Relaxed structures from a DFT study of randomly placed Ni atoms on Al sites in NiAl (Pm-3m); 2.8 per 100 lattice sites, or 6% of the Al sites

They can include metastable forms, forms that only their symmetry keeps from distorting, and reference structures, such as a clean host or a free molecule. Many lattices were held, and may come from another functional. Learned potentials proposed many of the starting structures, and made any amorphous part.

A periodic cell (100 Al and 112 Ni atoms), relaxed in PBEsol with the lattice free:
212
Lattice="0.0002 -11.4124 5.6998 2.8521 -5.7043 -11.3958 14.2621 2.8526 2.8493" pbc="T T T"
Ni 2.861 -5.712 -11.374
Al 9.98 -4.283 -9.955
Al 4.291 -7.127 -9.883
Ni 2.846 -8.576 -8.562
Ni 5.75 -8.578 -8.551
Ni 2.873 -11.398 -8.537
Ni 2.838 -5.692 -8.536
Ni 5.732 -5.678 -8.535
Ni 8.543 -5.714 -8.536
Ni 11.403 -5.715 -8.547
Al 4.283 -12.837 -7.126
Al 7.143 -10.008 -7.058
Al 9.968 -9.976 -7.114
Al 4.294 -9.898 -7.113
Ni 4.312 -7.156 -7.102
Al 9.963 -7.078 -7.108
Al 12.827 -7.139 -7.11
Al 4.282 -4.329 -7.129
Al 7.198 -4.259 -7.125
Ni 9.984 -4.27 -7.109
Al 12.763 -4.283 -7.108
Al 15.684 -4.284 -7.119
Al 7.042 -7.122 -7.047
Ni 2.847 -14.269 -5.7
Ni 5.723 -14.263 -5.703
Ni 8.59 -11.462 -5.738
Ni 2.874 -11.396 -5.701
Ni 5.681 -11.431 -5.723
Ni 11.387 -11.408 -5.7
Ni 2.859 -8.563 -5.654
Ni 11.37 -8.553 -5.675
Ni 14.259 -8.565 -5.689
Ni 8.527 -8.541 -5.696
Ni 2.876 -5.72 -5.694
Ni 8.542 -5.696 -5.712
Ni 11.408 -5.73 -5.672
Ni 14.26 -5.699 -5.693
Ni 5.696 -5.625 -5.698
Ni 5.697 -2.879 -5.694
Ni 14.271 -2.864 -5.684
Ni 2.87 -2.827 -5.723
Ni 8.534 -2.849 -5.668
Ni 11.435 -2.829 -5.677
Ni 5.763 -8.611 -5.648
Al 4.281 -15.688 -4.269
Al 7.126 -15.684 -4.266
Al 4.276 -12.855 -4.276
Al 7.138 -12.77 -4.273
Al 9.992 -12.845 -4.271
Al 12.828 -12.843 -4.271
Al 4.35 -10.003 -4.267
Ni 7.154 -10.041 -4.264
Al 9.888 -10 -4.276
Al 12.814 -9.989 -4.273
Al 15.693 -9.982 -4.272
Al 4.373 -7.129 -4.35
Ni 7.122 -7.1 -4.269
Al 9.895 -7.125 -4.268
Al 12.825 -7.131 -4.269
Al 15.692 -7.13 -4.27
Ni 1.432 -4.274 -4.275
Al 4.193 -4.256 -4.267
Al 7.119 -4.334 -4.266
Al 9.988 -4.266 -4.341
Al 12.846 -4.282 -4.264
Al 15.765 -4.292 -4.269
Al 9.985 -1.419 -4.268
Al 12.838 -1.421 -4.271
Al 15.688 -1.427 -4.194
Ni 8.553 -14.252 -2.869
Ni 11.42 -14.268 -2.858
Ni 2.86 -11.407 -2.859
Ni 5.722 -8.563 -2.875
Ni 8.535 -8.562 -2.859
Ni 11.379 -8.567 -2.871
Ni 14.259 -8.557 -2.854
Ni 2.877 -8.545 -2.883
Ni 2.884 -5.738 -2.854
Ni 11.382 -5.706 -2.865
Ni 8.547 -2.853 -2.857
Ni 14.266 -2.883 -2.865
Ni 5.7 -2.845 -2.852
Ni 2.845 -14.282 -2.832
Ni 5.711 -14.262 -2.847
Ni 14.254 -14.277 -2.832
Ni 5.681 -11.453 -2.826
Ni 8.593 -11.465 -2.803
Ni 11.393 -11.413 -2.844
Ni 14.26 -11.412 -2.848
Ni 5.662 -5.663 -2.85
Ni 8.581 -5.652 -2.84
Ni 14.278 -5.697 -2.845
Ni 2.86 -2.818 -2.823
Ni 11.421 -2.844 -2.847
Al 7.131 -10.003 -1.5
Al 7.126 -7.11 -1.512
Al 1.434 -4.281 -1.501
Al 7.126 -12.852 -1.413
Al 9.984 -12.921 -1.411
Al 4.28 -12.846 -1.419
Al 12.842 -12.839 -1.422
Al 15.69 -12.844 -1.41
Al 1.433 -9.98 -1.435
Al 4.285 -9.98 -1.434
Al 9.971 -9.985 -1.429
Al 12.831 -9.983 -1.429
Al 15.694 -9.983 -1.428
Al 1.434 -7.141 -1.428
Al 4.293 -7.143 -1.442
Al 9.965 -7.14 -1.433
Al 12.825 -7.128 -1.439
Al 15.7 -7.124 -1.429
Al 4.276 -4.269 -1.417
Al 7.124 -4.256 -1.425
Al 9.985 -4.265 -1.431
Al 12.829 -4.286 -1.429
Al 15.697 -4.215 -1.422
Al 1.427 -1.415 -1.404
Al 4.279 -1.419 -1.416
Al 7.129 -1.354 -1.428
Al 9.988 -1.426 -1.425
Al 12.917 -1.425 -1.427
Ni 2.841 -11.415 -0.001
Ni 5.723 -11.397 -0.003
Ni 8.551 -11.413 -0.006
Ni 11.403 -11.416 -0.015
Ni 14.271 -11.412 0.005
Ni 2.853 -8.564 -0.007
Ni 5.738 -8.566 -0.024
Ni 8.522 -8.57 -0.02
Ni 11.408 -8.557 -0.008
Ni 14.264 -8.545 -0.014
Ni 2.852 -5.707 -0.012
Ni 5.712 -5.703 -0.011
Ni 8.546 -5.696 -0.018
Ni 11.395 -5.711 -0.003
Ni 14.263 -5.704 -0.01
Ni 2.843 -2.85 0.008
Ni 14.25 -2.873 0.015
Ni 5.715 -2.835 -0.004
Ni 8.547 -2.836 -0.008
Ni 11.418 -2.84 -0.008
Ni 2.855 0.007 0.009
Ni 5.708 0.005 0.023
Ni 8.553 -0.004 0.023
Ni 11.411 -0.001 -0.016
Ni 14.25 0.022 0.02
Al 1.428 -12.903 1.427
Al 7.127 -12.851 1.417
Al 4.283 -12.829 1.421
Al 1.428 -9.994 1.424
Al 4.28 -9.986 1.409
Al 9.983 -9.986 1.415
Al 12.83 -9.982 1.419
Al 15.688 -9.975 1.415
Al 1.434 -7.136 1.426
Al 4.283 -7.133 1.412
Al 7.131 -7.125 1.404
Al 9.971 -7.132 1.414
Al 12.832 -7.133 1.423
Al 1.438 -4.282 1.417
Al 4.29 -4.278 1.429
Al 7.122 -4.27 1.43
Al 9.972 -4.27 1.421
Al 12.835 -4.279 1.423
Al 4.286 -1.417 1.434
Al 7.123 -1.432 1.439
Al 9.976 -1.421 1.43
Al 12.832 -1.417 1.434
Al 9.99 1.417 1.429
Al 12.835 1.424 1.431
Al 7.136 -9.991 1.48
Ni 5.693 -11.426 2.825
Ni 8.571 -11.433 2.83
Ni 14.245 -11.383 2.833
Ni 5.694 -8.552 2.816
Ni 8.57 -8.54 2.823
Ni 11.406 -5.698 2.848
Ni 14.278 -2.846 2.839
Ni 2.855 -11.409 2.851
Ni 11.411 -11.407 2.869
Ni 2.865 -8.576 2.852
Ni 11.394 -8.561 2.854
Ni 14.265 -8.563 2.852
Ni 2.855 -5.694 2.858
Ni 5.711 -5.718 2.855
Ni 8.545 -5.706 2.854
Ni 14.259 -5.714 2.851
Ni 8.541 -2.851 2.867
Ni 11.408 -2.855 2.856
Ni 5.683 -2.84 2.887
Ni 11.394 0.004 2.872
Ni 14.285 0.002 2.856
Al 1.437 -9.987 4.281
Al 4.354 -9.99 4.273
Ni 7.132 -9.98 4.26
Al 9.906 -9.989 4.27
Al 12.825 -9.978 4.278
Al 7.132 -7.217 4.269
Al 4.28 -7.147 4.264
Al 9.975 -7.129 4.278
Al 12.831 -7.134 4.276
Al 9.971 -4.277 4.282
Al 12.843 -4.275 4.277
Al 12.839 -1.429 4.277
Ni 5.696 -8.557 5.731
Ni 8.56 -8.571 5.724
Ni 11.396 -8.566 5.689
Ni 14.273 -8.564 5.696
Ni 11.406 -5.704 5.704
Ni 14.266 -5.713 5.701
Al 12.834 -7.147 7.127

A periodic cell (100 Al and 112 Ni atoms), relaxed in PBEsol with the lattice free:
212
Lattice="-2.8638 5.696 -11.3848 2.8672 -11.393 -5.6937 -14.3354 -2.8499 0.0031" pbc="T T T"
Al -10.04 -7.12 -15.663
Al -7.15 -4.265 -15.662
Ni -1.44 -4.277 -15.651
Al -12.962 -7.127 -15.647
Al -7.162 -7.125 -15.565
Al -4.298 -7.126 -15.646
Al -4.227 -4.277 -15.649
Ni -8.636 -8.567 -14.236
Ni -11.451 -8.534 -14.225
Ni -14.316 -5.688 -14.213
Ni -11.46 -5.71 -14.227
Ni -8.621 -5.676 -14.247
Ni -5.7 -5.682 -14.235
Ni -2.89 -5.742 -14.182
Ni 0.009 -5.71 -14.212
Ni -14.344 -2.86 -14.234
Ni -8.582 -2.855 -14.224
Ni -5.727 -2.861 -14.228
Ni -11.464 -2.843 -14.227
Ni -2.883 -2.832 -14.216
Al -1.441 -4.28 -12.876
Al -12.895 -9.957 -12.814
Al -12.882 -7.119 -12.802
Al -9.964 -7.125 -12.806
Ni -7.169 -7.128 -12.812
Al -12.9 -4.277 -12.801
Al -10.032 -4.261 -12.801
Al -7.169 -4.334 -12.814
Al -4.294 -4.272 -12.79
Al -15.77 -1.426 -12.8
Al -12.903 -1.428 -12.801
Al -10.028 -1.422 -12.803
Al -7.155 -1.435 -12.799
Al -4.299 -1.431 -12.801
Al -1.435 -1.423 -12.796
Al -7.167 1.43 -12.8
Al -4.302 1.418 -12.805
Al -4.374 -7.121 -12.732
Al -1.422 -7.125 -12.723
Ni -8.627 -8.559 -11.372
Ni -5.731 -8.598 -11.4
Ni 0.053 -8.575 -11.412
Ni -11.447 -8.549 -11.388
Ni -2.886 -8.526 -11.381
Ni -14.346 -5.715 -11.384
Ni -11.438 -5.7 -11.389
Ni -8.604 -5.691 -11.365
Ni -5.762 -5.656 -11.391
Ni -2.867 -5.718 -11.379
Ni 0.023 -5.662 -11.407
Ni -5.743 -2.854 -11.368
Ni -2.852 -2.876 -11.374
Ni -14.328 -2.843 -11.369
Ni -11.482 -2.839 -11.374
Ni -8.582 -2.837 -11.381
Ni -14.32 -0.01 -11.373
Ni -11.478 -0.009 -11.376
Ni -8.579 -0.012 -11.373
Ni -5.739 -0.006 -11.369
Ni -2.872 0.006 -11.381
Ni -14.341 2.859 -11.384
Ni -11.448 2.859 -11.376
Ni -8.61 2.856 -11.37
Ni -5.722 2.864 -11.377
Ni -2.883 2.861 -11.372
Al -12.968 -9.965 -9.962
Al -10.04 -9.972 -9.957
Al -7.179 -9.99 -9.966
Al -4.312 -9.903 -9.962
Al -1.42 -9.889 -9.966
Al -12.883 -7.112 -9.963
Al -7.106 -7.132 -10.04
Ni -4.334 -7.117 -9.969
Ni -1.395 -7.132 -9.972
Al -4.311 -4.351 -9.962
Al -12.898 -4.281 -9.963
Al -10.026 -4.263 -9.953
Al -7.181 -4.258 -9.955
Al -1.426 -4.342 -9.971
Al -10.029 -1.42 -9.965
Al -4.29 -1.435 -9.969
Al -1.439 -1.435 -9.963
Al -15.759 1.423 -9.956
Al -12.898 1.426 -9.964
Al -10.027 1.417 -9.953
Al -7.162 1.432 -9.95
Al -4.304 1.44 -9.952
Al -1.446 1.425 -9.962
Al -10.029 -7.116 -9.949
Al -12.9 -1.428 -9.877
Al -7.16 -1.418 -9.877
Al -4.303 4.349 -9.946
Ni -2.87 -8.524 -8.568
Ni -2.856 -5.726 -8.566
Ni -14.366 -2.877 -8.552
Ni -5.703 -2.871 -8.556
Ni -2.881 -2.872 -8.556
Ni -14.348 0.009 -8.555
Ni -5.699 0.018 -8.55
Ni -11.478 -11.403 -8.547
Ni -8.622 -11.411 -8.548
Ni -5.71 -11.401 -8.55
Ni -5.78 -8.556 -8.537
Ni 0.045 -8.58 -8.512
Ni -11.472 -8.547 -8.543
Ni -8.589 -8.539 -8.549
Ni -11.468 -5.683 -8.524
Ni -8.575 -5.706 -8.541
Ni -5.788 -5.687 -8.527
Ni 0.032 -5.668 -8.531
Ni -11.444 -2.85 -8.533
Ni -8.619 -2.832 -8.523
Ni -0.005 -2.849 -8.543
Ni -11.442 0.005 -8.524
Ni -8.622 0.008 -8.518
Ni -2.873 0.001 -8.525
Ni -8.56 2.835 -8.523
Ni -5.731 2.877 -8.509
Ni -2.872 2.865 -8.532
Al -4.312 -7.125 -7.197
Al -1.416 -7.126 -7.196
Al -10.036 -12.82 -7.128
Al -12.89 -9.968 -7.113
Al -10.034 -9.968 -7.119
Al -7.167 -9.983 -7.119
Al -4.292 -9.963 -7.127
Al -1.454 -9.968 -7.128
Al -12.899 -7.115 -7.112
Al -10.036 -7.125 -7.113
Al -7.177 -7.12 -7.115
Al -10.026 -4.284 -7.114
Al -4.289 -4.297 -7.13
Al -1.44 -4.284 -7.126
Al -12.908 -4.205 -7.118
Al -7.161 -4.2 -7.115
Ni -12.923 -1.43 -7.112
Al -10.038 -1.416 -7.109
Ni -7.14 -1.413 -7.108
Al -4.365 -1.425 -7.114
Al -1.457 -1.439 -7.122
Al -12.912 1.348 -7.113
Al -7.145 1.353 -7.108
Al -4.292 1.443 -7.109
Al -1.364 1.421 -7.121
Al -10.042 1.5 -7.117
Al 1.435 -9.971 -7.035
Ni -11.444 -11.385 -5.697
Ni -8.612 -11.402 -5.69
Ni -5.713 -11.401 -5.682
Ni -2.869 -11.394 -5.673
Ni -0.023 -11.408 -5.706
Ni -11.472 -8.554 -5.677
Ni -8.599 -8.547 -5.69
Ni -5.723 -8.536 -5.71
Ni -2.859 -8.532 -5.712
Ni -0.031 -8.527 -5.716
Ni -11.481 -5.692 -5.698
Ni -8.591 -5.692 -5.698
Ni -5.737 -5.7 -5.712
Ni -2.867 -5.727 -5.721
Ni 0.002 -5.711 -5.695
Ni -14.358 -2.877 -5.681
Ni -11.447 -2.853 -5.694
Ni -5.705 -2.87 -5.678
Ni -8.613 -2.843 -5.698
Ni -2.884 -2.847 -5.704
Ni -0.002 -2.847 -5.703
Ni -14.368 0.024 -5.666
Ni -11.456 -0.002 -5.703
Ni -8.623 0.012 -5.7
Ni -5.699 0.037 -5.66
Ni -2.871 0.008 -5.703
Al -7.16 -1.413 -4.353
Al -10.026 -9.968 -4.263
Al -7.163 -9.966 -4.274
Al 1.43 -7.197 -4.272
Al -12.907 -7.131 -4.271
Al -10.035 -7.116 -4.27
Al -7.16 -7.123 -4.269
Al -4.299 -7.124 -4.281
Al -1.443 -7.12 -4.277
Al -12.905 -4.278 -4.266
Al -10.03 -4.266 -4.271
Al -7.164 -4.276 -4.269
Al -4.297 -4.283 -4.276
Al -1.441 -4.279 -4.282
Al -12.908 -1.43 -4.348
Al -10.031 -1.425 -4.263
Al -4.288 -1.412 -4.265
Al -1.439 -1.428 -4.27
Al -1.43 1.408 -4.259
Ni 0.004 -5.705 -2.856
Ni -11.479 -2.842 -2.857
Ni -8.575 -2.836 -2.851
Ni -5.738 -2.837 -2.858
Ni -5.744 0.012 -2.881
Ni -11.469 -5.699 -2.842
Ni -8.602 -5.695 -2.842
Ni -5.727 -5.705 -2.843
Ni -2.874 -5.698 -2.842
Ni -2.868 -2.852 -2.847
Ni -0.002 -2.86 -2.847
Ni -14.333 -2.843 -2.843
Ni -2.867 0.014 -2.84
Al -12.902 -4.279 -1.418
Al -10.032 -4.261 -1.423
Al -7.162 -4.276 -1.415
Al -10.029 -1.423 -1.426
Al -7.156 -1.416 -1.424
Al -4.309 -1.418 -1.424
Al -1.436 -1.423 -1.43
Ni -14.317 -2.868 -0.008

A periodic cell (100 Al and 112 Ni atoms), relaxed in PBEsol with the lattice free:
212
Lattice="0.0025 -5.7119 11.3837 -8.5943 8.5685 5.6903 -11.457 -8.5651 -2.8471" pbc="T T T"
Al -12.884 -7.134 -1.42
Al -10.036 -7.137 -1.426
Ni -11.47 -8.576 0.016
Ni -14.316 -5.703 -0.003
Ni -11.45 -5.694 -0.013
Ni -8.601 -5.736 -0.002
Ni -8.602 -2.829 0.001
Ni -5.718 -2.828 -0.004
Al -7.164 -4.278 1.341
Al -12.887 -7.13 1.427
Al -10.022 -7.135 1.423
Al -15.745 -4.274 1.419
Al -12.884 -4.278 1.425
Al -10.027 -4.286 1.421
Al -4.297 -4.286 1.421
Al -12.881 -1.434 1.417
Al -10.028 -1.433 1.422
Al -7.162 -1.424 1.418
Al -4.294 -1.427 1.42
Al -1.432 -1.429 1.43
Al -4.29 1.429 1.42
Ni -11.444 -8.536 2.846
Ni -8.57 -5.704 2.838
Ni -5.749 -5.703 2.844
Ni -8.598 -2.857 2.843
Ni -5.735 -2.863 2.824
Ni -17.177 -2.843 2.834
Ni -14.33 -2.843 2.828
Ni -11.449 -0.01 2.848
Ni -5.725 0.006 2.837
Ni -8.603 2.856 2.838
Ni -5.727 2.858 2.848
Ni -8.579 -8.561 2.864
Ni -14.308 -5.717 2.859
Ni -11.472 -5.723 2.863
Ni -11.445 -2.852 2.861
Ni -2.853 -2.85 2.86
Ni -17.199 -0.005 2.862
Ni -14.315 -0.003 2.859
Ni -8.609 -0.008 2.854
Ni -2.855 -0.007 2.859
Al -15.752 1.495 4.193
Ni -12.881 -9.984 4.276
Al -10.08 -9.985 4.283
Al -12.891 -7.204 4.345
Al -10.008 -7.13 4.267
Al -7.159 -7.134 4.342
Al -15.75 -4.275 4.27
Al -12.891 -4.284 4.27
Al -10.024 -4.29 4.274
Al -7.159 -4.278 4.263
Al -4.296 -4.283 4.266
Al -18.619 -1.421 4.268
Al -15.75 -1.424 4.271
Al -12.899 -1.427 4.265
Al -7.155 -1.431 4.26
Al -4.304 -1.43 4.267
Al -12.884 1.425 4.267
Al -10.029 1.428 4.267
Al -7.161 1.426 4.268
Al -4.296 1.428 4.273
Al -12.955 4.282 4.265
Al -10.041 4.282 4.262
Al -7.171 4.285 4.266
Al -10.023 -1.439 4.351
Al -1.43 -1.425 4.354
Ni -11.442 -11.433 5.717
Ni -14.378 -8.569 5.686
Ni -8.59 -8.578 5.705
Ni -11.408 -8.539 5.704
Ni -14.338 -5.706 5.67
Ni -11.439 -5.71 5.693
Ni -8.613 -5.694 5.696
Ni -5.703 -5.699 5.67
Ni -14.31 -2.857 5.713
Ni -11.496 -2.873 5.695
Ni -8.555 -2.882 5.687
Ni -5.734 -2.851 5.714
Ni -2.883 -2.867 5.68
Ni -17.185 -2.845 5.692
Ni -17.168 0.018 5.673
Ni -14.331 0.008 5.685
Ni -11.475 0.005 5.686
Ni -8.573 0.013 5.678
Ni -5.734 -0.02 5.703
Ni -2.877 0.023 5.692
Ni -14.323 2.837 5.691
Ni -11.456 2.855 5.692
Ni -8.604 2.852 5.697
Ni -5.73 2.872 5.683
Ni -11.462 5.7 5.689
Ni -8.603 5.704 5.696
Al -12.885 -9.921 7.034
Al -10.022 -9.992 7.113
Al -15.692 -7.139 7.116
Ni -12.905 -7.137 7.113
Al -10.019 -7.129 7.113
Ni -7.15 -7.126 7.118
Al -4.35 -7.136 7.109
Al -12.903 -4.362 7.116
Al -7.148 -4.366 7.116
Al -15.761 -4.274 7.124
Al -4.294 -4.283 7.122
Al -10.024 -4.206 7.113
Al -1.428 -4.207 7.115
Al -18.604 -1.413 7.12
Al -15.75 -1.423 7.118
Al -12.844 -1.427 7.119
Ni -10.014 -1.438 7.116
Al -7.219 -1.432 7.116
Al -4.241 -1.433 7.114
Al -15.755 1.426 7.116
Al -12.901 1.434 7.112
Al -10.025 1.355 7.114
Al -7.153 1.434 7.112
Al -4.312 1.434 7.11
Al -10.026 4.278 7.119
Al -7.16 4.29 7.117
Ni -11.453 -14.273 8.534
Ni -11.456 -11.409 8.52
Ni -8.614 -11.425 8.52
Ni -14.326 -8.599 8.534
Ni -11.443 -8.58 8.528
Ni -5.685 -8.567 8.524
Ni -8.621 -8.548 8.509
Ni -17.169 -5.713 8.539
Ni -11.43 -5.696 8.519
Ni -8.612 -5.71 8.539
Ni -2.851 -5.701 8.525
Ni -20.023 -2.861 8.526
Ni -14.326 -2.863 8.538
Ni -11.495 -2.872 8.535
Ni -8.554 -2.885 8.542
Ni -5.742 -2.857 8.517
Ni -14.329 0.002 8.541
Ni -11.481 0.01 8.543
Ni -5.727 -0.009 8.529
Ni -11.449 2.846 8.525
Ni -8.594 2.848 8.528
Ni -5.725 2.861 8.548
Ni -8.598 5.725 8.549
Ni -14.358 -5.684 8.563
Ni -5.712 -5.714 8.564
Ni -2.868 -2.856 8.559
Ni -17.184 -2.848 8.56
Ni -8.565 0.016 8.553
Al -12.875 -9.992 9.947
Al -9.95 -9.988 9.945
Ni -7.161 -9.989 9.944
Al -7.16 -7.206 9.886
Al -12.887 -7.136 9.872
Al -10.027 -1.435 9.872
Al -15.753 -7.148 9.958
Al -10.033 -7.136 9.955
Al -4.278 -7.134 9.961
Al -18.609 -4.277 9.964
Al -15.752 -4.284 10.042
Al -12.889 -4.276 9.96
Al -10.027 -4.293 9.951
Al -7.161 -4.293 9.959
Al -4.293 -4.28 9.958
Al -1.423 -4.278 9.963
Al -15.758 -1.422 9.968
Al -12.903 -1.426 9.97
Al -7.156 -1.432 9.964
Al -4.311 -1.439 9.962
Al -12.89 1.427 9.955
Al -10.023 1.433 9.959
Al -7.151 1.432 9.963
Al -10.025 4.281 9.961
Al -7.16 4.286 9.965
Ni -14.31 -8.554 11.375
Ni -11.454 -8.571 11.36
Ni -17.21 -5.735 11.369
Ni -14.284 -5.742 11.353
Ni -11.477 -5.716 11.382
Ni -8.583 -5.729 11.373
Ni -5.737 -5.719 11.368
Ni -2.85 -5.705 11.391
Ni -11.445 -2.858 11.371
Ni -8.606 -2.854 11.371
Ni -5.735 -2.867 11.394
Ni -17.18 -2.82 11.383
Ni -14.331 -2.825 11.397
Ni -2.844 -2.844 11.368
Ni -14.329 -0.017 11.393
Ni -11.446 0.005 11.37
Ni -8.603 -0.004 11.371
Ni -5.725 0.004 11.379
Ni -11.459 2.86 11.397
Ni -8.601 2.869 11.394
Al -15.748 -7.063 12.8
Al -18.553 -4.28 12.8
Ni -15.753 -4.295 12.798
Al -12.95 -4.287 12.8
Al -10.034 -4.292 12.797
Al -7.169 -4.287 12.806
Al -12.873 -1.425 12.796
Al -10.028 -1.427 12.792
Al -7.161 -1.425 12.804
Al -4.292 -1.427 12.804
Al -10.03 1.437 12.805
Al -7.167 1.426 12.804
Al -15.752 -1.419 12.88
Ni -14.287 -2.851 14.211
Ni -11.464 -2.86 14.22
Ni -11.462 0.006 14.222
Ni -8.605 -0.004 14.222
Ni -5.724 0.005 14.243
Ni -8.596 2.874 14.227
Al -10.025 1.43 15.651
Al -7.171 1.426 15.653
